Relaxed structures: amorphous As16Ge6Te78

A learned potential made each cell by melting and quenching, and DFT then relaxed it at 0 K.

A cell of the glass, with its volume free (As16Ge6Te78), relaxed in r2SCAN+rVV10:
100
Lattice="15.2432 0 0 0 15.2432 0 0 0 15.2432" pbc="T T T"
Te 7.644 13.474 0.199
Te 7.484 5.781 0.255
Te 3.579 12.936 0.347
Te 8.797 10.405 0.408
Te 1.77 1.164 0.537
Te 9.688 2.174 0.527
Te 10.287 7.967 0.453
Te 11.562 11.923 0.588
Te 13.195 0.177 0.8
Ge 12.354 9.476 0.994
Te 0.331 3.701 1.213
Te 11.443 4.306 1.35
As 3.399 9.038 1.717
Te 5.646 1.243 1.801
Ge 13.305 2.538 1.941
Te 3.741 6.409 2.008
Te 13.99 6.07 2.18
Te 0.483 12.722 2.164
As 0.037 0.068 2.384
As 4.512 14.229 2.528
Te 9.931 0.314 2.552
Te 0.967 9.248 2.647
Te 7.342 4.755 2.802
Te 6.851 8.689 2.96
Te 6.676 12.861 2.971
Te 3.719 2.728 3.153
As 4.725 10.136 3.517
Te 12.887 9.034 3.578
As 5.785 6.542 3.991
Te 9.846 11.731 4.176
Te 8.007 1.216 4.304
Te 12.682 2.565 4.501
Te 1.621 5.356 4.638
Te 2.246 13.172 4.747
Te 12.565 11.426 4.942
Ge 1.419 9.254 5.247
Te 13.837 0.241 5.407
Te 11.298 5.777 5.425
As 9.466 8.251 5.447
Te 5.237 3.292 5.467
Te 3.958 8.868 5.68
Te 5.505 13.33 5.797
As 9.81 14.196 6.008
As 9.07 4.668 6.122
Te 0.75 1.952 6.152
Te 8.359 10.602 6.191
Te 0.488 11.533 6.288
Te 9.779 1.786 6.482
Te 7.526 6.988 6.628
Te 0.278 7.335 6.618
Te 2.974 4.264 6.776
Te 2.403 15.193 7.24
Te 11.351 8.119 7.274
Te 7.77 13.632 7.496
Te 11.545 13.18 7.701
Te 13.425 4.457 7.891
Te 14.478 9.374 8.366
As 3.024 10.865 8.442
Ge 9.428 4.368 8.514
Te 7.935 2.208 8.725
Te 10.44 10.708 8.677
Te 4.263 7.251 8.837
Te 4.249 13.143 8.954
Te 5.211 9.807 9.443
Te 2.664 1.405 9.761
As 11.581 4.162 9.771
Te 8.375 6.349 9.796
Te 0.069 4.768 9.972
Te 14.929 1.222 10.087
Te 11.67 1.516 10.063
Te 1.115 10.369 10.318
Te 15.074 13.711 10.529
As 12.385 10.897 10.579
Te 4.694 5.847 11.171
Ge 3.044 14.297 11.183
Te 13.921 6.735 11.342
Te 7.05 3.009 11.684
Te 8.901 12.584 11.734
Te 11.636 13.14 11.73
Te 9.195 4.775 12.02
Te 11.373 9.122 12.223
As 2.402 5.513 12.444
Te 7.407 8.514 12.411
As 3.766 9.298 12.401
Te 8.365 0.613 12.462
Te 5.165 0.091 12.623
Te 0.021 2.186 12.701
Te 10.995 1.53 12.837
Te 2.598 11.617 12.806
Ge 9.193 10.311 12.999
Te 1.032 14.905 13.41
Te 12.708 5.426 13.511
Te 2.164 7.754 13.859
As 5.585 12.955 13.85
Te 3.793 4.043 14.143
Te 5.667 9.655 14.221
Te 14.462 9.22 14.69
As 4.99 6.301 14.86
As 14.653 6.545 14.95
Te 14.191 12.481 14.974

A cell of the glass, with its volume free (As16Ge6Te78), relaxed in r2SCAN+rVV10:
100
Lattice="15.1852 0 0 0 15.1852 0 0 0 15.1852" pbc="T T T"
Te 2.486 14.927 0.404
Te 14.002 0.195 0.533
Te 3.377 12.336 0.562
Te 8.283 3.489 0.65
Te 8.378 11.757 0.875
As 13.889 12.794 1.034
Te 6.72 15.066 1.064
Te 3.503 4.94 1.173
Te 12.082 5.977 1.201
As 10.79 10.605 1.267
As 15.114 6.877 1.677
Te 0.696 4.199 2.058
Te 2.3 8.068 2.143
Te 12.992 3.591 2.245
Te 13.667 9.512 2.193
Te 6.195 2.454 2.317
Ge 8.89 5.945 2.449
Te 6.732 10.1 2.367
Te 9.54 0.289 2.728
Te 9.452 8.602 3.438
Te 1.4 0.77 3.539
Te 6.341 5.505 3.451
Te 12.742 12.627 3.477
Te 12.028 7.486 3.698
Te 0.972 10.083 3.657
Te 12.063 0.084 3.939
Te 5.864 13.831 4.054
Te 10.114 4.466 4.416
Te 3.752 1.693 4.676
Te 4.69 8.043 4.749
As 6.61 11.373 4.708
As 8.318 14.607 4.958
Te 2.25 4.484 5.08
Te 9.203 12.136 5.124
Te 0.312 6.642 5.168
Te 3.601 10.604 5.221
Ge 7.764 4.814 5.515
Te 0.082 14.778 5.707
Te 13.354 3.049 5.981
Te 6.795 2.462 6.206
As 6.409 8.798 6.623
Ge 13.987 5.435 6.886
Te 13.265 9.345 6.894
Te 3.91 5.421 7.124
Te 8.025 6.833 7.227
Te 5.824 14.548 7.349
Te 10.966 14.963 7.295
Te 11.927 6.961 7.48
Te 3.31 13.317 7.535
Te 0.749 1.47 7.606
Ge 11.926 2.117 7.98
Te 0.607 9.123 8.055
Te 7.443 11.835 8.205
Te 10.117 3.974 8.396
As 6.398 3.059 8.74
Te 4.563 8.748 8.73
Te 9.406 9.83 8.674
Te 3.788 3.324 8.94
Te 0.163 4.999 9.059
As 2.165 14.984 9.142
Te 15.074 13.671 9.167
Te 6.515 0.638 9.749
Te 9.851 14.44 9.815
Te 5.985 6.707 10.114
As 0.43 7.408 10.063
Te 5.717 10.921 10.156
Te 13.031 1.787 10.351
As 11.387 4.634 10.628
Te 0.457 11.359 10.553
As 12.039 10.989 11.006
Te 13.222 7.794 11.169
Te 12.074 13.618 11.253
Te 9.603 10.075 11.414
As 10.745 2.469 11.599
Te 9.588 6.317 11.611
Te 3.798 6.067 11.66
Te 3.978 13.615 11.722
Te 1.074 1.597 11.903
Te 7.59 4.42 11.874
Te 2.898 9.832 12.408
Te 8.36 13.478 12.678
Te 14.02 5.707 12.83
Ge 3.066 0.446 13.088
Te 0.178 12.685 13.104
Te 4.775 2.431 13.42
Te 6.275 8.915 13.503
Te 13.05 10.465 13.503
As 3.94 7.809 13.723
Te 5.727 12.683 13.657
Te 8.133 0.787 13.934
As 2.853 4.236 13.946
Te 11.71 3.068 13.973
Te 0.58 7.244 14.342
As 6.652 4.945 14.353
Te 0.596 2.876 14.464
Te 10.837 8.819 14.495
Ge 1.461 10.741 14.544
Te 11.276 0.501 14.871
As 11.833 12.348 14.906
Te 7.825 7.172 15.054

A cell of the glass, with its volume free (As16Ge6Te78), relaxed in r2SCAN+rVV10:
100
Lattice="15.1271 0 0 0 15.1271 0 0 0 15.1271" pbc="T T T"
Te 5.121 4.831 0.031
Te 1.122 0.444 0.153
Te 8.724 2.341 0.156
As 6.629 11.304 0.364
As 13.077 6.837 0.6
Te 9.278 8.66 0.736
Te 2.197 7.029 1.196
Te 11.351 4.84 1.322
Te 6.784 14.476 1.296
As 12.681 11.029 1.357
Ge 11.767 8.721 1.49
As 5.112 2.721 1.619
Te 10.351 12.253 1.64
Te 14.435 1.776 1.87
As 2.794 3.466 2.106
Te 4.341 9.226 2.343
Te 0.77 12.937 2.376
Te 0.459 8.91 2.463
Te 13.661 14.571 3.19
Te 8.439 0.394 3.354
Te 5.734 6.27 3.374
Te 9.857 5.954 3.509
As 3.983 0.023 3.644
Te 14.506 5.133 3.61
Te 2.932 5.682 3.615
Te 11.712 1.951 3.679
Te 6.498 3.594 3.656
Te 5.752 11.265 3.676
Te 13.462 10.824 3.891
Te 2.045 1.774 4.095
Te 11.676 8.513 4.151
Te 8.009 9.818 4.411
Te 9.856 11.846 4.354
Te 2.61 12.977 4.418
As 13.488 6.768 5.265
Te 2.267 9.306 5.468
Te 7.276 14.116 5.465
As 5.253 0.665 5.725
Te 11.231 5.532 6.079
As 11.924 2.103 6.254
Te 14.518 13.632 6.321
Te 14.422 2.904 6.573
Te 4.627 8.383 6.723
Te 2.69 2.84 6.816
Te 11.996 14.652 6.964
As 3.794 14.41 7.235
Te 4.878 4.33 7.272
Te 13.681 9.701 7.31
Te 8.757 3.894 7.524
Te 7.682 7.993 7.578
Ge 0.897 8.69 7.593
Te 5.311 12.293 7.766
Te 9.631 12.008 7.978
Te 1.041 6.216 8.311
Te 6.544 2.382 8.495
As 14.292 12.117 8.494
Te 1.799 12.104 8.687
Te 12.427 5.699 8.844
Ge 8.197 5.916 9.047
Te 8.761 15.03 9.023
Ge 14.346 2.26 9.134
Te 9.779 9.531 9.11
As 4.098 8.814 9.31
Te 4.135 0.603 9.49
As 3.372 6.444 9.64
As 1.821 9.671 9.636
Te 11.989 3.15 9.802
Te 13.883 14.883 9.911
Te 6.163 13.675 10.192
Te 1.271 3.354 10.418
Te 10.263 6.563 10.576
Te 12.259 10.132 10.783
Te 6.444 5.421 10.962
Te 11.037 12.714 11.075
Te 6.641 10.881 11.244
Te 10.166 0.517 11.315
Te 0.806 14.408 11.694
Te 14.053 7.404 11.9
Ge 0.577 5.347 12.169
Te 2.79 6.78 12.244
Te 7.801 7.469 12.291
Te 6.64 0.633 12.458
Te 3.295 11.339 12.783
Te 9.518 3.503 12.903
As 14.951 1.262 13.12
Te 3.729 3.484 13.096
Te 10.741 9.402 13.17
Te 8.175 11.777 13.32
As 11.946 6.812 13.478
Te 0.655 11.484 13.507
Te 12.472 3.895 13.567
Te 12.355 12.919 13.594
Te 4.15 0.828 13.759
Te 12.458 0.52 13.876
Ge 8.49 14.881 14.326
Te 0.068 4.43 14.52
Te 9.148 5.953 14.637
Te 0.064 8.949 14.745
Te 4.421 12.692 14.948
Te 5.74 8.857 15.043

A cell of the glass, with its volume free (As16Ge6Te78), relaxed in r2SCAN+rVV10:
100
Lattice="15.2341 0 0 0 15.2341 0 0 0 15.2341" pbc="T T T"
Te 7.005 9.904 0.127
As 7.196 1.237 0.173
Te 2.068 14.656 0.309
Te 11.714 3.551 0.552
Te 11.278 10.079 0.617
Ge 11.22 6.137 0.739
Te 4.132 11.13 0.756
Te 6.108 7.332 0.894
Te 14.378 0.02 1.102
Te 7.704 3.629 1.123
Te 12.71 12.539 1.119
Te 1.444 12.05 1.183
Te 13.371 7.659 1.252
As 3.386 2.353 1.589
Te 15.103 5.507 1.803
Te 10.197 0.44 2.114
Te 3.813 4.987 2.145
As 9.974 3.043 2.444
Te 0.808 9.125 2.35
Te 9.445 6.663 2.583
Te 10.121 10.545 3.183
Te 5.115 1.301 3.251
Te 3.673 8.467 3.369
Te 6.877 11.516 3.617
Te 0.544 2.634 3.922
As 11.156 8.206 3.938
Te 14.906 15.046 3.929
Te 13.612 12.289 4.143
Te 8.365 0.067 4.196
Te 6.453 8.019 4.272
Te 12.416 4.934 4.411
As 0.49 10.715 4.404
Te 6.086 5.324 4.749
Te 4.417 12.033 4.892
As 3.269 0.53 4.985
As 14.036 3.281 5.765
As 14.232 9.405 5.853
Te 8.47 11.398 5.869
Te 12.69 0.996 5.95
Te 2.976 8.351 6.134
Te 9.769 13.956 6.082
Te 0.479 7.255 6.338
Te 10.016 8.03 6.29
Te 4.948 14.299 6.365
Te 4.027 2.598 6.474
Te 9.33 3.817 6.595
Ge 11.191 5.698 6.597
Te 1.822 12.241 7.077
Te 5.444 5.527 7.415
Te 0.812 14.793 7.474
Te 1.589 3.303 7.633
As 13.441 12.549 7.807
As 15.029 10.664 7.861
Te 5.127 10.402 8.158
Te 11.622 2.281 8.263
Te 11.08 11.316 8.321
Ge 7.547 4.337 8.458
Te 12.951 5.692 8.546
As 12.601 8.316 8.868
Te 7.135 1.681 8.967
Te 6.593 12.288 9.439
As 2.436 14.675 9.6
Te 14.041 1.827 9.686
Te 5.949 8.206 9.717
Te 3.212 7.217 10.149
Ge 2.073 3.618 10.226
Te 10.292 13.087 10.3
Te 13.759 13.205 10.389
Te 10.574 8.363 10.535
Te 14.454 9.11 10.589
Te 4.912 1.522 10.674
Te 4.467 4.564 10.722
Te 0.543 5.791 10.705
Te 7.971 5.43 10.762
Te 1.203 12.741 10.943
Te 9.049 1.015 11.018
Te 10.506 4.175 11.214
Te 1.789 1.251 11.451
Te 5.056 13.13 11.789
Te 13.169 2.801 12.101
As 11.577 6.515 12.09
Te 4.104 10.598 12.28
Te 6.533 9.377 12.448
Te 9.983 11.497 12.675
As 13.605 8.459 13.001
Te 11.412 0.528 13.286
Ge 0.123 6.701 13.278
Te 14.075 14.613 13.35
Te 8.459 2.472 13.405
Te 5.679 5.794 13.746
As 13.184 12.149 13.743
Te 9.79 7.014 13.942
Te 0.011 10.509 13.878
Te 1.794 3.581 13.984
Te 2.21 7.857 14.301
Te 9.677 13.597 14.395
Te 4.734 1.794 14.583
As 14.732 4.675 14.599
Ge 3.341 5.555 14.853
Te 4.805 13.695 15.158

A cell of the glass, with its volume free (As16Ge6Te78), relaxed in r2SCAN+rVV10:
100
Lattice="15.178 0 0 0 15.178 0 0 0 15.178" pbc="T T T"
As 7.213 14.444 0.142
Te 3.282 6.188 0.197
Te 7.207 7.291 0.227
Te 10.741 12.64 0.365
Te 14.657 14.534 0.99
Te 3.201 12.288 1.259
Te 0.25 6.727 1.435
Te 9.851 9.935 1.498
Te 5.946 11.578 1.45
Te 3.949 0.798 1.707
As 9.076 6.177 1.677
As 2.392 9.939 2.175
Te 5.606 4.521 2.303
As 6.749 0.22 2.388
Te 15.088 10.713 2.41
Te 9.566 0.51 2.458
Te 12.792 6.934 2.629
Te 12.994 3.354 2.699
As 8.089 4.397 3.136
As 13.525 0.762 3.153
Ge 2.221 14.125 3.218
Te 11.686 11.286 3.529
Te 6.504 13.148 3.75
Te 4.294 2.643 3.893
Te 0.744 1.369 4.019
Te 4.144 7.603 4.023
Te 6.856 8.292 4.053
As 3.557 10.146 4.4
As 14.311 8.097 4.454
Ge 0.529 12.372 4.452
Te 0.615 5.944 4.959
Te 9.752 14.281 4.967
Ge 13.787 4.219 5.067
Te 7.942 6.063 5.191
Te 10.704 9.448 5.381
Te 3.842 14.076 5.409
Te 13.338 12.678 5.573
Te 10.374 2.844 5.658
Te 12.043 0.505 5.935
Te 1.462 10.265 6.046
Te 6.66 2.381 6.341
Te 14.803 2.237 6.531
Te 11.77 5.135 6.501
Te 12.925 8.373 6.756
Te 1.516 14.28 7.045
Te 3.104 4.531 7.184
Te 7.494 14.289 7.159
Te 7.978 11.524 7.339
Te 5.481 7.872 7.599
Te 4.383 2.195 7.886
Te 10.685 11.547 7.955
Ge 2.335 11.991 7.962
As 4.829 11.836 8.065
Te 8.538 3.276 8.337
Te 15.064 6.48 8.38
Te 7.947 7.259 8.646
As 4.117 6.132 9.044
Te 2.131 7.922 9.154
Te 5.29 14.142 9.227
Te 9.742 0.51 9.256
Te 13.579 3.102 9.29
Te 14.025 11.97 9.516
As 1.338 11.1 10.024
Te 15.021 0.922 10.182
Te 4.781 10.335 10.243
Te 10.871 13.169 10.248
Te 6.541 4.084 10.273
Te 12.486 8.965 10.584
Te 8.289 9.408 10.558
Te 13.545 6.356 10.721
Te 11.283 2.231 10.883
Te 1.832 4.37 11.139
Te 10.176 7.403 11.095
Te 2.863 1.814 11.189
Te 1.789 13.205 11.545
Te 7.553 12.871 11.64
As 14.334 13.191 11.87
Te 5.592 2.042 12.033
As 4.961 12.411 12.046
Te 5.495 6.997 12.153
Te 8.565 4.681 12.592
Ge 13.913 1.042 12.71
As 2.943 7.076 12.891
Te 9.737 0.665 12.992
Te 8.361 10.771 13.18
Te 13.31 3.549 13.448
Ge 0.509 4.551 13.443
As 11.744 11.221 13.463
Te 2.513 9.592 13.604
Te 5.219 10.324 13.759
Te 14.327 11.421 13.784
Te 14.926 7.085 13.924
As 6.345 5.274 13.96
Te 1.007 0.566 14.196
Te 4.875 14.68 14.155
Te 11.97 0.029 14.718
Te 11.531 8.904 14.732
Te 8.195 1.758 15.026
Te 10.275 4.775 15.024
Te 2.23 3.555 15.149

A cell of the glass, with its volume free (As16Ge6Te78), relaxed in r2SCAN+rVV10:
100
Lattice="15.1715 0 0 0 15.1715 0 0 0 15.1715" pbc="T T T"
As 9.247 14.073 0.136
Te 3.875 8.832 0.29
Te 5.574 12.684 0.621
Te 12.006 9.834 0.652
As 14.862 7.488 0.772
Te 4.934 3.981 0.973
Te 7.81 9.612 1.097
Te 3.696 14.831 1.076
Te 7.376 0.399 1.248
Te 1.704 5.873 1.333
Te 0.897 9.781 1.273
Te 9.714 5.948 1.378
Te 14.378 13.359 1.522
Te 0.344 3.506 1.735
Te 12.403 5.159 1.781
Te 10.942 0.815 2.528
As 11.458 11.695 2.477
Te 8.811 11.766 2.649
Te 5.633 6.09 2.687
As 13.305 7.458 2.683
Te 13.668 0.456 3.13
Te 4.45 2.325 3.28
As 15.125 10.647 3.584
Te 9.606 7.411 3.725
Te 8.426 3.228 3.812
Ge 7.297 0.578 3.965
Te 2.32 11.937 3.953
Te 1.415 3.202 4.353
Ge 5.986 4.166 4.449
As 14.622 6.448 4.543
Te 6.292 9.772 4.649
As 12.1 10.459 4.592
Te 5.229 13.428 4.626
Te 3.492 9.127 4.72
Te 9.656 14.55 4.689
As 10.868 5.513 5.103
Te 13.896 3.114 5.299
Te 0.561 8.726 5.383
Te 12.894 12.827 5.498
Te 1.082 15.061 5.508
Te 9.806 10.194 5.893
Te 3.888 0.427 5.978
Te 3.568 6.606 6.14
Te 12.689 6.964 6.286
As 1.231 12.551 6.339
Ge 8.901 2.877 6.383
Te 6.267 7.252 6.622
As 5.584 11.475 6.69
Te 10.921 1.331 6.843
Ge 5.387 3.765 6.919
Te 6.761 1.489 7.089
Te 9.281 5.354 7.234
Te 2.916 3.17 7.317
Te 7.644 12.904 7.672
As 14.508 2.833 7.85
Te 11.427 10.131 8.135
Te 3.129 13.095 8.111
Te 11.973 12.846 8.165
Te 14.392 0.238 8.47
Te 12.057 3.44 8.53
Te 5.926 9.327 8.71
Te 6.187 5.339 8.808
Te 0.17 5.97 8.869
Te 2.474 8.954 8.857
As 15.061 8.558 9.304
As 8.324 11.231 9.674
As 2.542 5.625 10.038
As 2.657 11.313 10.041
Te 5.675 14.059 10.149
Te 8.44 1.999 10.245
Te 11.941 6.727 10.296
Te 2.333 2.941 10.53
Te 0.169 11.93 10.469
Te 12.657 0.975 10.624
Te 5.627 2.374 10.623
Te 9.69 8.387 10.679
Te 5.981 11.345 10.93
Te 9.616 13.117 11.193
Te 9.324 4.168 11.68
Ge 0.111 8.237 11.753
Te 3.719 14.387 12.181
Te 2.08 6.631 12.431
Te 13.139 7.053 12.726
Te 13.462 14.548 12.779
Te 0.272 10.625 12.887
Te 5.56 5.569 12.994
Te 5.279 1.333 13.181
Te 9.346 7.434 13.235
Te 11.017 11.606 13.222
Te 2.091 2.882 13.314
Te 14.568 3.478 13.348
Te 9.787 0.779 13.476
Te 7.438 13.08 13.579
Te 7.604 3.9 13.905
Te 6.131 8.161 13.851
Te 3.733 11.269 14.154
Ge 9.738 9.706 14.488
As 13.837 1.28 14.562
Te 11.423 2.468 14.889
Te 1.23 14.436 15.074
